Relaxed structures: amorphous Hf51Zr29Si20 oxide

A learned potential made each cell by melting and quenching, and DFT then relaxed it at 0 K.

A cell of the glass, with its volume free (Hf17O68Si7Zr10), relaxed in r2SCAN+rVV10:
102
Lattice="11.1844 0 0 0 11.1844 0 0 0 11.1844" pbc="T T T"
Zr 7.292 3.251 0.017
O 9.173 4.084 0.157
O 4.954 7.13 0.293
O 6.533 9.477 0.394
Si 10.499 3.152 0.593
O 3.659 10.976 0.576
O 7.798 6.998 0.74
O 0.162 4.33 1.266
Zr 9.878 6.147 1.299
O 9.915 1.944 1.532
O 1.374 8.828 1.533
O 9.147 10.7 1.511
Hf 2.719 7.028 1.626
O 3.86 8.693 1.679
Hf 7.981 8.973 1.685
O 7.006 2.587 1.925
O 9.886 8.044 1.893
O 2.064 1.054 2.191
O 0.617 6.534 2.24
Zr 8.277 1.102 2.429
Hf 2.833 10.241 2.443
O 2.841 5.242 2.521
O 6.953 10.732 2.796
O 4.958 3.884 3.224
Hf 0.815 4.668 3.266
O 9.83 5.386 3.287
Hf 0.341 8.336 3.321
O 7.433 8.212 3.399
O 2.377 7.73 3.63
O 4.348 10.399 3.702
O 11.13 2.916 3.758
Si 3.615 4.522 3.78
O 1.281 10.313 3.849
Hf 1.39 1.527 4.05
O 2.421 3.392 3.977
Si 5.867 10.79 4.004
Hf 6.55 3.213 4.112
O 8.318 1.985 4.213
O 9.888 9.349 4.166
O 5.732 1.217 4.362
O 7.59 4.826 4.385
Si 9.037 5.427 4.737
O 10.862 0.72 4.979
O 3.759 5.551 5.007
O 0.933 5.514 5.062
Hf 8.238 8.651 5.121
O 6.519 10.025 5.308
O 8.999 6.871 5.423
O 0.667 8.177 5.424
O 2.665 1.353 5.634
Zr 9.846 2.379 5.562
Hf 2.418 6.985 5.663
Hf 0.08 10.072 5.721
O 9.822 4.442 5.784
O 5.8 3.26 5.983
Zr 4.67 1.429 6.165
O 0.515 2.686 6.469
O 9.47 9.736 6.631
O 3.23 8.353 6.865
O 4.133 10.817 6.92
Hf 0.533 4.709 6.975
O 6.987 8.108 7.025
O 8.798 2.133 7.202
O 1.211 10.806 7.241
O 6.3 0.788 7.351
O 1.976 5.961 7.394
Zr 5.93 9.935 7.459
Hf 1.994 1.798 7.627
O 3.904 2.588 7.631
O 7.05 5.457 7.654
Zr 5.626 4.025 7.915
Si 7.317 6.953 8.141
Zr 2.795 9.755 8.155
O 10.554 5.463 8.391
O 1.511 3.593 8.521
Zr 7.863 1.208 8.623
O 8.867 7.398 8.616
Hf 9.397 9.587 8.627
O 0.012 8.264 8.704
O 7.53 10.264 8.731
O 9.818 0.328 8.987
O 4.357 5.035 8.966
Si 10.382 6.873 9.06
O 4.77 9.579 9.06
O 2.49 0.696 9.245
O 6.643 2.862 9.243
O 6.55 7.22 9.536
Zr 2.63 4.729 9.826
O 2.442 8.974 10.019
O 9.875 9.498 10.605
O 8.212 1.428 10.733
O 10.62 6.84 10.677
O 0.14 2.183 10.763
Hf 0.654 8.806 10.826
Hf 10.079 0.37 11.049
O 2.903 3.107 10.951
O 2.156 6.315 11.01
O 6.441 4.988 11.071
Si 6.419 6.604 11.051
Hf 4.685 9.228 11.078
Hf 2.27 1.22 11.179
O 0.781 10.852 11.172

A cell of the glass, with its volume free (Hf17O66Si6Zr10), relaxed in r2SCAN+rVV10:
99
Lattice="10.7527 0 0 0 10.7527 0 0 0 10.7527" pbc="T T T"
O 4.116 10.057 0.005
O 10.617 5.57 0.063
O 6.02 7.267 0.236
O 2.751 2.323 0.386
Hf 10.623 0.122 0.778
O 3.463 7.521 0.79
Hf 8.016 8.348 0.773
O 5.063 1.323 0.985
Zr 8.557 2.587 0.991
O 7.035 4.312 1.068
O 6.515 9.831 1.221
Hf 2.926 0.524 1.315
O 8.474 6.308 1.343
O 9.834 8.936 1.388
O 8.845 0.705 1.463
O 4.43 4.113 1.522
Si 9.984 5.608 1.524
O 1.557 9.658 1.525
O 0.9 1.253 2.1
O 9.73 4.091 2.079
Zr 4.8 8.102 2.099
O 1.76 4.209 2.19
O 6.954 7.754 2.52
Si 3.263 3.761 2.561
Hf 6.083 0.517 2.664
Zr 6.784 5.516 2.694
O 10.653 6.498 2.736
O 7.232 2.248 2.814
Hf 0.777 8.39 2.765
O 4.168 10.22 2.773
O 3.241 2.112 2.913
O 4.954 6.227 2.993
Hf 0.557 2.927 3.202
O 2.672 7.729 3.321
O 9.581 2.397 3.994
O 7.147 10.329 4.004
O 3.525 4.295 4.108
O 5.076 8.378 4.28
O 9.361 8.366 4.347
O 1.167 9.671 4.279
O 5.459 1.775 4.397
Si 6.823 2.657 4.354
O 6.596 4.252 4.381
O 7.892 6.237 4.367
Hf 7.215 8.446 4.406
Hf 3.273 9.473 4.613
O 0.343 4.685 4.73
Zr 3.598 6.33 4.732
O 1.504 2.354 4.92
Hf 9.919 6.271 4.936
Hf 3.541 2.157 5.049
Si 9.323 2.013 5.533
O 3.495 0.315 5.656
O 9.678 0.469 5.731
O 7.69 2.244 5.67
Zr 10.441 9.471 5.741
O 0.485 7.426 5.804
O 4.982 5.894 6.039
O 3.166 8.053 5.963
Hf 6.981 5.568 6.245
O 7.024 7.756 6.272
Zr 1.173 3.79 6.382
O 2.356 5.606 6.501
O 10.058 2.944 6.599
O 3.308 3.279 6.66
O 9.039 5.702 6.738
O 6.141 3.894 7.119
O 0.993 9.613 7.242
Hf 1.87 7.532 7.445
O 8.865 9.281 7.453
Hf 4.184 4.8 7.77
O 1.51 1.237 8.087
O 8.319 1.068 8.156
O 6.545 6.279 8.214
Hf 7.246 8.162 8.213
O 0.652 4.122 8.416
Zr 7.105 2.671 8.457
O 3.515 6.65 8.529
O 0.26 7.081 8.459
Si 8.944 10.427 8.619
Si 1.338 10.437 8.704
O 5.63 9.177 8.832
Zr 10.026 5.511 8.875
O 5.32 1.652 8.955
O 2.361 9.077 8.97
O 3.158 3.731 9.209
O 8.293 4.232 9.294
O 10.414 10.352 9.325
O 5.539 4.407 9.494
Zr 1.394 2.539 9.618
O 8.38 7.192 9.7
Zr 3.99 8.179 9.799
O 7.91 9.8 9.784
Hf 5.91 0.099 10.158
Hf 6.994 5.605 10.19
O 1.633 0.379 10.299
O 7.204 1.929 10.427
Hf 4.556 3.029 10.589
O 10.339 2.197 10.654

A cell of the glass, with its volume free (Hf17O68Si7Zr10), relaxed in r2SCAN+rVV10:
102
Lattice="10.659 0 0 0 10.659 0 0 0 10.659" pbc="T T T"
O 8.643 0.435 0.061
O 1.002 8.928 0.239
Hf 6.616 3.949 0.268
Hf 1.251 6.946 0.264
O 0.411 0.878 0.439
O 4.611 5.061 0.355
O 5.488 2.09 0.769
O 7.834 5.842 0.869
O 8.796 8.181 0.94
Si 1.917 1.058 1.046
O 2.053 5.128 1.016
O 8.031 2.837 1.223
O 2.522 2.588 1.279
Zr 10.079 9.854 1.284
O 5.47 7.398 1.455
Si 5.392 9.078 1.631
O 3.84 9.64 1.565
O 6.703 10.12 1.673
O 10.456 2.844 1.819
Zr 3.86 6.05 2.014
O 0.052 6.236 1.977
O 2.327 7.321 2.075
Hf 4.461 2.652 2.431
O 1.879 0.279 2.479
O 5.895 4.122 2.458
Zr 0.993 4.229 2.628
Zr 8.764 6.708 2.691
O 9.226 0.495 2.806
O 3.252 4.277 2.921
O 10.284 8.672 2.929
Hf 8.75 2.539 3.115
O 9.5 4.501 3.406
O 5.262 9.046 3.38
O 6.991 1.493 3.534
O 7.133 5.93 3.614
O 7.683 8.259 3.616
Hf 3.374 10.083 3.591
Hf 0.966 7.421 3.705
O 4.375 1.184 3.775
Hf 7.65 10.247 3.77
O 4.684 6.005 3.963
Si 6.122 4.706 4.14
O 1.452 5.537 4.222
O 1.611 3.016 4.299
O 2.697 8.292 4.27
O 7.382 3.628 4.643
O 9.611 6.607 4.629
Hf 6.047 7.517 4.639
O 4.936 3.566 4.683
Hf 3.126 4.699 5.039
O 9.683 2.562 5.068
Hf 6.046 1.846 5.328
Zr 9.109 4.659 5.45
O 8.892 9.94 5.466
O 6.341 10.463 5.488
O 2.614 10.381 5.685
O 6.226 5.58 5.783
O 0.754 7.994 5.773
O 4.675 8.444 5.85
Zr 0.809 2.469 5.992
Hf 9.431 8.051 6.171
Hf 2.745 8.058 6.318
O 3.056 6.156 6.36
O 7.243 7.923 6.356
O 2.745 3.427 6.58
O 0.331 0.497 6.716
O 0.059 4.197 6.745
O 7.508 1.735 6.766
O 4.811 1.768 6.873
Si 1.842 10.614 7.088
O 9.115 6.226 7.199
Zr 8.971 0.128 7.347
Hf 5.82 9.388 7.29
O 7.94 4.136 7.353
Si 3.561 2.411 7.58
Zr 6.989 6.109 7.579
O 2.306 1.366 7.769
O 9.58 9.034 7.878
O 2.005 9.263 7.997
Si 7.855 2.681 8.054
O 5.335 7.451 8.122
O 4.347 10.075 8.343
O 9.299 1.946 8.439
O 7.174 10.385 8.512
Zr 10.31 4.939 8.667
O 3.885 3.175 8.944
O 6.254 5.162 9.245
O 1.535 5.615 9.215
O 6.913 2.416 9.378
O 7.451 7.374 9.408
O 0.666 3.252 9.653
O 8.885 4.117 9.813
O 9.994 6.606 9.944
Hf 3.303 9.469 9.937
Hf 5.357 6.885 10.03
Zr 2.47 3.963 10.081
O 3.313 7.401 10.251
Hf 6.676 0.441 10.427
O 2.828 0.615 10.457
Si 8.515 6.989 10.528
O 5.43 9.25 10.476
Hf 9.627 2.33 10.618

A cell of the glass, with its volume free (Hf17O66Si6Zr10), relaxed in r2SCAN+rVV10:
99
Lattice="10.7292 0 0 0 10.7292 0 0 0 10.7292" pbc="T T T"
O 7.815 8.298 0.177
Hf 6.819 10.284 0.17
O 4.815 9.747 0.397
O 5.8 1.43 0.522
Hf 9.195 2.254 0.803
O 2.859 2.524 0.811
O 4.501 6.84 0.841
O 0.278 1.262 0.872
Hf 0.085 5.699 0.871
O 2.43 10.535 0.93
Si 5.785 5.864 1.069
Hf 3.455 8.51 1.197
O 10.365 9.01 1.225
O 2.054 5.212 1.272
O 10.101 3.985 1.409
O 5.095 4.446 1.646
O 7.714 10.088 1.877
O 7.745 3.041 1.967
Hf 5.817 2.51 2.228
O 6.768 6.645 2.152
Hf 8.316 8.169 2.174
Zr 2.063 1.306 2.325
O 9.578 6.205 2.426
O 4.144 1.286 2.486
O 1.805 8.513 2.623
Si 0.31 9.108 2.693
Hf 3.234 4.736 2.978
O 9.927 2.299 3.103
O 4.287 8.547 3.142
O 0.428 10.713 3.123
Hf 9.152 4.288 3.278
O 2.166 2.99 3.486
O 9.813 8.656 3.627
O 6.269 1.385 3.933
O 4.659 3.395 3.893
O 7.372 8.634 3.9
Si 10.268 1.036 4.024
O 4.65 5.879 3.972
O 2.748 0.206 4.122
Zr 5.718 7.624 4.341
O 8.889 0.436 4.534
O 2.068 5.331 4.456
Hf 4.292 1.423 4.629
O 7.671 3.7 4.583
Zr 2.85 9.032 4.735
O 10.45 4.493 4.778
O 1.243 7.964 5.012
O 0.555 1.448 5.2
Hf 5.667 4.587 5.262
O 6.938 6.08 5.27
Hf 1.448 3.374 5.428
Zr 8.688 9.218 5.439
Zr 7.536 1.833 5.528
O 4.563 8.49 5.739
Zr 0.671 6.308 5.813
O 9.582 7.432 5.918
O 3.119 2.346 6.118
O 5.86 2.787 6.228
O 4.896 0.403 6.255
O 7.085 8.275 6.393
O 7.485 0.005 6.553
O 4.472 5.23 6.742
O 2.245 9.852 6.67
O 10.067 10.26 6.836
O 1.868 4.748 6.879
Hf 8.153 6.4 6.918
O 0.555 2.719 7.246
Hf 0.958 0.657 7.264
O 8.625 2.17 7.344
O 9.986 5.395 7.262
O 2.307 7.041 7.282
Hf 5.761 9.596 7.316
Si 3.105 5.601 7.512
Zr 4.606 2.122 7.734
O 7.624 4.705 7.963
Hf 9.82 3.689 8.231
Hf 8.72 0.271 8.308
Hf 2.682 8.714 8.403
O 4.554 8.508 8.473
O 8.068 7.373 8.555
O 4.879 0.471 8.796
O 7.107 9.886 8.887
O 10.557 0.994 8.974
O 3.084 2.408 9.047
O 5.814 3.172 9.038
O 2.046 10.625 9.022
O 3.298 5.342 9.091
O 9.782 9.275 9.345
Si 7.027 4.166 9.393
O 0.448 4.27 9.802
Si 8.915 7.938 9.758
O 8.478 3.473 9.931
Zr 2.371 3.954 10.161
O 8.369 0.837 10.344
O 9.924 6.791 10.276
O 2.076 8.345 10.321
Zr 0.56 10.316 10.443
O 6.611 5.333 10.471
Zr 3.904 0.889 10.557
